Relaxed structures: R-3m GaGeTe(0001) on F-43m GaAs(111)B

4 cells of GaGeTe(0001) on 4 of GaAs(111)B, with [2-1-10] along [10-1]; the film is strained by −1.5% and −1.5% in the plane and +0.9% along its normal. The learned potential PET-MAD placed the film on the substrate, for up to three pairs of terminations. DFT then relaxed up to 6 Å on each side of the interface, with the rest of the substrate held and the rest of the film rigid, and the same atoms of each slab alone.

The interface (28 As, 44 Ga, 16 Ge and 16 Te atoms), relaxed in r2SCAN+rVV10:
104
Lattice="7.9899 0 0 -3.9949 6.9194 0 0 0 57.6" pbc="T T F"
Ga 3.992 2.481 7.069
As 1.741 3.31 7.15
Ga -2.154 5.673 7.07
Ga 2.153 5.671 7.065
As -0.003 0.291 7.153
As -1.746 3.308 7.152
As 0 6.915 7.213
Ga 0.002 0.004 9.634
Ga -1.991 3.454 9.634
Ga 1.993 3.455 9.631
Ga 0.003 6.918 9.709
As 1.993 1.155 10.499
As 6.001 1.155 10.499
As 0.002 4.604 10.499
As 3.996 4.611 10.488
Ga 1.998 1.153 12.935
Ga 5.992 1.153 12.935
Ga 0 4.613 12.935
Ga 3.995 4.613 12.935
As 0 2.307 13.751
As 3.995 2.307 13.751
As -1.998 5.766 13.751
As 1.998 5.766 13.751
Ga 0 2.307 16.197
Ga 3.995 2.307 16.197
Ga -1.998 5.766 16.197
Ga 1.998 5.766 16.197
As 0 0 17.013
As 3.995 0 17.013
As -1.997 3.46 17.013
As 1.997 3.46 17.013
Ga 0 0 19.459
Ga 3.995 0 19.459
Ga -1.997 3.46 19.459
Ga 1.997 3.46 19.459
As 1.998 1.153 20.275
As 5.992 1.153 20.275
As 0 4.613 20.275
As 3.995 4.613 20.275
Ga 1.998 1.153 22.721
Ga 5.992 1.153 22.721
Ga 0 4.613 22.721
Ga 3.995 4.613 22.721
As -0.009 2.312 23.473
As 4.003 2.312 23.479
As -1.998 5.757 23.479
As 1.994 5.768 23.71
Ga -0.128 2.378 25.888
Ga 4.12 2.385 25.893
Ga -2.004 5.617 25.894
Ga 1.976 5.778 26.319
As 0.114 0.065 26.798
As 3.843 0.087 26.813
As 1.997 3.326 26.795
As -1.996 3.458 27.03
Ga 1.964 1.172 28.044
Te 5.989 1.139 30.344
Te 0.011 4.625 30.344
Te 3.975 4.626 30.346
Te 1.989 1.16 30.758
Ga -0.139 2.387 31.727
Ga 4.125 2.384 31.724
Ga -1.999 5.618 31.724
Ga 1.995 5.769 31.698
Ge 3.99 2.322 34.148
Ge -2.013 5.763 34.148
Ge 1.981 5.776 34.132
Ge -0.029 2.324 34.151
Ge 3.976 0.011 34.967
Ge 7.971 0.011 34.967
Ge 1.979 3.471 34.967
Ge 5.974 3.471 34.967
Ga 3.974 0.011 37.389
Ga 7.969 0.011 37.389
Ga 1.977 3.471 37.389
Ga 5.972 3.471 37.389
Te 1.977 1.164 38.678
Te 5.972 1.164 38.678
Te -0.021 4.624 38.678
Te 3.974 4.624 38.678
Te 3.977 0.013 42.276
Te 7.972 0.013 42.276
Te 1.98 3.473 42.276
Te 5.975 3.473 42.276
Ga 1.98 1.166 43.564
Ga 5.974 1.166 43.564
Ga -0.018 4.626 43.564
Ga 3.977 4.626 43.564
Ge 1.979 1.165 45.986
Ge 5.974 1.165 45.986
Ge -0.019 4.624 45.986
Ge 3.976 4.624 45.986
Ge -0.018 2.319 46.822
Ge 3.977 2.319 46.822
Ge -2.016 5.778 46.822
Ge 1.979 5.778 46.822
Ga -0.018 2.326 49.243
Ga 3.977 2.326 49.243
Ga -2.016 5.785 49.243
Ga 1.979 5.785 49.243
Te 3.978 0.02 50.528
Te 7.973 0.02 50.528
Te 1.98 3.48 50.528
Te 5.975 3.48 50.528

The strained slab of R-3m GaGeTe(0001) alone (16 Ga, 16 Ge and 16 Te atoms), relaxed in r2SCAN+rVV10:
48
Lattice="7.9899 0 0 -3.9949 6.9194 0 0 0 33.6" pbc="T T F"
Te 2.005 1.148 6.755
Te 6 1.149 6.755
Te 0.008 4.608 6.755
Te 4.002 4.608 6.754
Ga 0.009 2.301 8.042
Ga 4.004 2.301 8.042
Ga -1.988 5.761 8.042
Ga 2.007 5.761 8.042
Ge -0.004 2.308 10.467
Ge 3.991 2.308 10.467
Ge -2.001 5.767 10.467
Ge 1.994 5.767 10.467
Ge 3.989 0.002 11.29
Ge 7.984 0.002 11.29
Ge 1.992 3.462 11.29
Ge 5.987 3.462 11.29
Ga 3.988 0.002 13.713
Ga 7.982 0.002 13.713
Ga 1.99 3.462 13.713
Ga 5.985 3.462 13.713
Te 1.99 1.155 15.001
Te 5.985 1.155 15.001
Te -0.007 4.615 15.001
Te 3.988 4.615 15.001
Te 3.99 0.004 18.6
Te 7.985 0.004 18.6
Te 1.993 3.463 18.6
Te 5.988 3.463 18.6
Ga 1.993 1.157 19.888
Ga 5.988 1.157 19.888
Ga -0.005 4.616 19.888
Ga 3.99 4.616 19.888
Ge 1.992 1.155 22.309
Ge 5.987 1.155 22.309
Ge -0.005 4.615 22.309
Ge 3.989 4.615 22.309
Ge -0.005 2.309 23.146
Ge 3.99 2.309 23.146
Ge -2.002 5.769 23.146
Ge 1.992 5.769 23.146
Ga -0.005 2.316 25.566
Ga 3.99 2.316 25.566
Ga -2.002 5.776 25.566
Ga 1.992 5.776 25.566
Te -0.004 0.011 26.852
Te 3.991 0.011 26.852
Te -2.001 3.47 26.852
Te 1.994 3.47 26.852

The interface (28 As, 44 Ga, 16 Ge and 16 Te atoms), relaxed in r2SCAN+rVV10:
104
Lattice="7.9899 0 0 -3.9949 6.9194 0 0 0 60.48" pbc="T T F"
As -2.003 5.761 7.436
Ga -2.003 3.704 8.995
Ga -3.782 6.794 9.003
Ga -0.223 6.79 9.005
As 5.984 1.148 9.523
Ga 1.994 3.463 9.878
As 1.994 1.129 10.143
As -0.03 4.619 10.143
As 4.017 4.624 10.146
Ga 5.992 1.155 12.24
Ga 1.997 1.166 12.564
Ga 0.011 4.606 12.564
Ga 3.985 4.607 12.568
As 0 2.307 13.299
As 3.995 2.307 13.299
As -1.998 5.766 13.299
As 1.998 5.766 13.299
Ga 0 2.307 15.745
Ga 3.995 2.307 15.745
Ga -1.998 5.766 15.745
Ga 1.998 5.766 15.745
As 0 0 16.56
As 3.995 0 16.56
As -1.997 3.46 16.56
As 1.997 3.46 16.56
Ga 0 0 19.007
Ga 3.995 0 19.007
Ga -1.997 3.46 19.007
Ga 1.997 3.46 19.007
As 1.998 1.153 19.822
As 5.992 1.153 19.822
As 0 4.613 19.822
As 3.995 4.613 19.822
Ga 1.998 1.153 22.269
Ga 5.992 1.153 22.269
Ga 0 4.613 22.269
Ga 3.995 4.613 22.269
As 0 2.307 23.084
As 3.995 2.307 23.084
As -1.998 5.766 23.084
As 1.998 5.766 23.084
Ga -0.005 2.285 25.529
Ga 3.989 2.31 25.549
Ga -2.015 5.776 25.53
Ga 2.014 5.781 25.529
As 0 0 26.324
As -1.971 3.476 26.352
As 1.959 3.482 26.351
As -0.001 6.888 26.352
Ga 3.992 0.528 28.732
Ga 2.459 3.193 28.724
Ga 5.533 3.198 28.731
Ga -3.993 6.919 28.755
As 1.932 1.126 29.818
As 6.056 1.116 29.816
As 3.986 4.683 29.818
Te -0.005 2.326 32.97
Te 3.99 2.317 32.963
Te -1.988 5.769 32.961
Te 1.986 5.774 32.97
Ga 0.005 0.006 34.231
Ga 3.994 0.017 34.249
Ga 2.001 3.466 34.25
Ga 5.984 3.465 34.25
Ge 3.976 0.019 36.675
Ge 7.973 0.018 36.663
Ge 1.98 3.478 36.675
Ge 5.974 3.478 36.676
Ge 1.977 1.173 37.492
Ge 5.972 1.173 37.492
Ge -0.02 4.633 37.492
Ge 3.975 4.633 37.492
Ga 1.976 1.173 39.914
Ga 5.971 1.173 39.914
Ga -0.022 4.632 39.914
Ga 3.973 4.632 39.914
Te -0.022 2.326 41.203
Te 3.973 2.326 41.203
Te -2.019 5.786 41.203
Te 1.976 5.786 41.203
Te 1.979 1.174 44.801
Te 5.974 1.174 44.801
Te -0.019 4.634 44.801
Te 3.976 4.634 44.801
Ga -0.019 2.327 46.089
Ga 3.976 2.327 46.089
Ga -2.017 5.787 46.089
Ga 1.978 5.787 46.089
Ge -0.02 2.326 48.51
Ge 3.975 2.326 48.51
Ge -2.018 5.786 48.51
Ge 1.977 5.786 48.51
Ge 3.975 0.021 49.347
Ge 7.97 0.021 49.347
Ge 1.978 3.48 49.347
Ge 5.973 3.48 49.347
Ga 3.976 0.027 51.767
Ga 7.97 0.027 51.767
Ga 1.978 3.487 51.767
Ga 5.973 3.487 51.767
Te 1.979 1.182 53.053
Te 5.974 1.182 53.053
Te -0.018 4.641 53.053
Te 3.976 4.641 53.053
